Relaxed surfaces of TmS2Cu (P3m1)

Miller indices refer to the conventional cell with roughly a = 3.9 Å, c = 6.2 Å. A slab's termination, or an adsorbate's site, needn't be the most stable one. Unless it was free, the lattice is the bulk crystal's, which may come from another functional.

A (01-12) slab (7 Cu, 14 S and 7 Tm atoms), relaxed in r2SCAN with the first 12 atoms held:
28
Lattice="3.859 0 0 0 9.0301 0 0 0 29.5311" pbc="T T F"
S 1.929 6.855 12.144
Cu 0 8.185 12.337
Tm 0 4.935 12.601
S 1.929 3.165 12.892
S 0 0.299 14.392
Cu 1.929 1.628 14.585
Tm 1.929 7.409 14.848
S 0 5.639 15.14
S 1.929 2.772 16.639
Cu 0 4.102 16.832
Tm 0 0.853 17.095
S 1.929 8.113 17.387
S 1.929 1.856 7.648
Cu 0 2.94 8.118
S 1.929 7.202 8.189
Tm 0 8.879 8.255
S 0 4.405 9.875
Cu 1.929 5.814 10
Tm 1.929 2.485 10.366
S 0 0.696 10.686
S 0 5.229 18.867
Cu 1.929 6.646 19.125
Tm 1.929 3.301 19.411
S 0 1.539 19.647
Cu 0 8.62 20.702
S 1.929 7.636 21.236
Tm 0 5.738 21.433
S 1.929 4.055 21.915

A (01-11) slab (5 Cu, 10 S and 5 Tm atoms), relaxed in r2SCAN with the first 4 atoms held:
20
Lattice="3.859 0 0 -1.9295 6.9309 0 0 0 28.1135" pbc="T T F"
S 1.929 1.439 13.506
Tm 0 3.207 13.804
S 1.929 5.171 13.994
Cu 0 6.367 14.608
S 0 5.113 7.399
Cu 0 2.956 7.971
Tm 1.93 6.691 8.007
S 1.93 1.78 8.089
S 1.93 6.794 10.617
Tm 1.93 1.67 10.774
S 0 3.577 11.167
Cu 1.929 4.754 11.612
S 0 3.109 16.506
Tm 1.929 4.852 16.671
S 0 6.841 16.912
Cu 0 1.138 17.603
S 1.929 4.732 19.455
Tm 0 6.517 19.469
Cu 1.929 2.53 19.701
S 0 1.398 19.936

A (02-21) slab (7 Cu, 14 S and 7 Tm atoms), relaxed in r2SCAN with the first 10 atoms held:
28
Lattice="3.859 0 0 -1.9295 12.5954 0 0 0 26.3094" pbc="T T F"
Cu 1.929 3.755 11.479
Tm 0 7.611 11.573
S 1.929 9.477 12.215
S 1.929 0.105 12.483
Cu 0 10.497 13.09
Tm 0 1.756 13.184
S 1.929 3.622 13.826
S 0 6.846 14.094
Cu 0 4.642 14.701
Tm 1.929 8.497 14.795
S 0 5.272 7.541
Tm 1.929 6.778 8.358
S 0 8.597 9.073
S 1.93 11.863 9.059
Cu -0.001 4.743 9.716
Cu 1.929 9.697 9.818
Tm 1.929 0.643 9.96
S 0 2.635 10.605
S 1.929 5.915 10.839
S 0 10.385 15.38
S 0 1.018 15.743
Tm 1.929 2.726 16.289
Cu 1.929 11.408 16.371
S 0 4.42 17.048
Cu 1.929 5.574 17.123
S 1.929 7.767 17.362
Tm 0 9.612 17.899
S 1.929 11.138 18.635

A (01-13) slab (7 Cu, 14 S and 7 Tm atoms), relaxed in r2SCAN with the first 9 atoms held:
28
Lattice="3.859 0 0 -1.9295 11.7212 0 0 0 27.1945" pbc="T T F"
Tm 0 5.708 11.994
S 1.929 4.027 12.62
Cu 1.929 11.705 12.844
S 0 10.363 12.909
Tm 1.929 8.567 13.725
S 0 6.885 14.351
S 0 1.501 14.64
Cu 1.929 2.843 14.575
Tm 0 11.425 15.457
S 1.929 1.673 7.718
Cu 0 2.797 7.979
Tm 1.929 11.53 8.69
S 0 9.878 8.923
S 0 4.654 9.291
Cu 1.929 5.79 9.656
Tm 1.929 2.795 10.308
S 0 1.14 10.904
Cu 0 8.956 11.021
S 1.929 7.502 11.113
S 1.929 9.718 16.044
Cu 0 5.736 16.335
S 1.929 4.31 16.356
Tm 0 2.448 17.346
Cu 1.929 8.023 17.482
S 1.929 0.79 17.796
S 0 7.151 18.184
Tm 1.929 5.321 18.763
S 0 3.784 19.588
